Relaxed surfaces of VN (P-62m)

Miller indices refer to the conventional cell with roughly a = 4.8 Å, c = 2.7 Å. A slab's termination, or an adsorbate's site, needn't be the most stable one. Unless it was free, the lattice is the bulk crystal's, which may come from another functional.

A (10-11) slab (15 N and 15 V atoms), relaxed in r2SCAN:
30
Lattice="4.8844 0 0 2.4422 5.0015 0 0 0 25.3153" pbc="T T F"
N 3.963 2.94 7.338
V 4.822 4.452 7.935
N 1.816 1.382 8.104
V 4.875 1.564 8.171
V 2.44 3.232 8.53
N 3.992 0.046 8.909
N 3.953 4.226 9.592
V 2.452 0.94 10.022
N 1.891 2.843 10.413
V 4.907 2.829 10.39
V 2.438 4.752 10.761
N 3.956 1.47 11.261
N 1.511 0.634 11.798
V 2.448 2.364 12.284
V 4.891 4.272 12.658
N 6.756 4.272 12.658
V 4.89 1.179 13.031
N 3.953 2.909 13.517
N 1.514 2.072 14.054
V 2.438 3.792 14.554
V 2.465 0.714 14.925
N 4.333 0.7 14.903
V 4.894 2.602 15.294
N 3.953 4.319 15.723
N 6.434 3.496 16.406
V 4.882 0.311 16.785
V 2.433 1.978 17.144
N 4.258 2.161 17.211
V 4.822 4.092 17.38
N 1.521 0.603 17.977

A (11-22) slab (27 N and 27 V atoms), relaxed in r2SCAN with the first 24 atoms held:
54
Lattice="5.5659 0 0 0 8.46 0 0 0 25.2718" pbc="T T F"
N 3.379 1.618 10.793
N 3.379 6.842 10.793
N 3.063 4.23 10.966
V 2.559 0 11.241
V 5.342 1.41 11.241
V 5.342 7.05 11.241
N 1.236 2.612 11.964
N 1.236 5.848 11.964
N 0.919 0 12.137
V 3.199 2.82 12.412
V 0.416 4.23 12.412
V 3.199 5.64 12.412
N 4.659 1.618 13.135
N 4.659 6.842 13.135
N 4.342 4.23 13.308
V 3.839 0 13.583
V 1.056 1.41 13.583
V 1.056 7.05 13.583
N 2.516 2.612 14.306
N 2.516 5.848 14.306
N 2.199 0 14.479
V 4.479 2.82 14.754
V 1.696 4.23 14.754
V 4.479 5.64 14.754
N 4.41 2.642 7.339
N 4.41 5.818 7.339
V 3.601 4.23 7.771
V 0.575 2.847 7.908
V 0.575 5.613 7.908
N 2.072 1.601 8.406
N 2.072 6.859 8.406
N 1.861 4.23 8.566
V 1.328 0 8.931
V 3.997 1.477 8.885
V 3.997 6.983 8.885
N 5.164 0 9.669
N 5.543 2.611 9.681
N 5.543 5.849 9.681
V 1.937 2.812 10.075
V 4.711 4.23 10.076
V 1.937 5.648 10.075
N 0.384 1.576 15.542
N 0.384 6.884 15.542
N 0.03 4.23 15.575
V 4.969 0 15.875
V 2.409 1.448 15.921
V 2.409 7.012 15.921
N 3.378 0 16.739
N 3.796 2.685 16.707
N 3.796 5.775 16.707
V 0.198 2.922 16.965
V 0.198 5.538 16.965
V 2.826 4.23 17.052
N 1.154 4.23 17.906

A (11-21) slab (18 N and 18 V atoms), relaxed in r2SCAN with the first 12 atoms held:
36
Lattice="5.5659 0 0 -0.8635 5.4985 0 0 0 24.4692" pbc="T T F"
V 3.199 1.571 10.883
V 1.056 3.404 10.883
N 5.162 2.018 11.095
N 1.192 5.413 11.095
N 3.019 3.53 11.361
V 0.416 0.487 11.784
V 4.479 3.068 12.685
V 2.336 4.9 12.685
N 3.335 1.41 12.897
N 0.876 3.514 12.897
N 4.299 5.026 13.163
V 1.696 1.983 13.586
N 4.22 2.42 7.395
N 1.736 4.544 7.395
V 4.079 0.357 7.471
V -0.28 4.085 7.471
N 0.377 0.441 7.756
V 2.619 3.063 8.129
V 1.901 0.077 9.069
V -0.219 1.89 9.069
N 3.858 0.539 9.324
N -0.066 3.895 9.324
N 1.764 2.063 9.494
V 3.824 4.471 9.959
V 4.496 0.898 14.513
V 0.19 4.581 14.513
N 4.59 2.905 14.693
N 2.158 4.985 14.693
N 0.883 1.032 14.937
V 2.974 3.477 15.493
V 2.375 0.643 16.2
V 0.267 2.446 16.2
N 4.365 0.972 16.54
N 0.283 4.463 16.54
N 2.084 2.436 16.769
V 4.159 4.864 17.043

A (20-21) slab (21 N and 21 V atoms), relaxed in r2SCAN:
42
Lattice="4.8844 0 0 2.4422 6.8104 0 0 0 27.042" pbc="T T F"
N 4.098 5.049 7.302
V 2.87 5.816 8.263
N 1.88 4.093 8.534
V 4.935 4.148 8.575
N 1.419 0.568 8.875
V 2.341 2.221 8.996
N 3.929 3.117 9.802
V 4.843 1.35 9.983
V 4.859 6.268 10.133
N 6.733 6.27 10.149
V 2.417 4.353 10.473
N 1.473 2.568 10.641
N 3.939 5.29 11.451
V 4.845 3.478 11.579
N 4.294 1.546 11.891
V 2.43 1.563 11.887
V 2.414 6.439 12.137
N 6.366 4.654 12.247
N 1.485 0.553 13.131
V 4.863 5.577 13.236
V 2.419 3.647 13.521
N 4.287 3.647 13.521
V 4.863 1.718 13.806
N 6.369 6.742 13.911
N 1.481 2.641 14.795
V 2.414 0.856 14.905
V 2.43 5.732 15.155
N 4.294 5.749 15.151
V 4.845 3.817 15.463
N 3.939 2.005 15.591
N 6.358 4.727 16.401
V 2.417 2.942 16.569
N 1.849 1.024 16.893
V 4.859 1.027 16.909
V 4.843 5.945 17.059
N 3.929 4.178 17.24
V 2.341 5.074 18.045
N 6.303 6.727 18.167
V 4.935 3.147 18.467
N 1.88 3.202 18.507
V 2.87 1.478 18.779
N 4.098 2.246 19.74
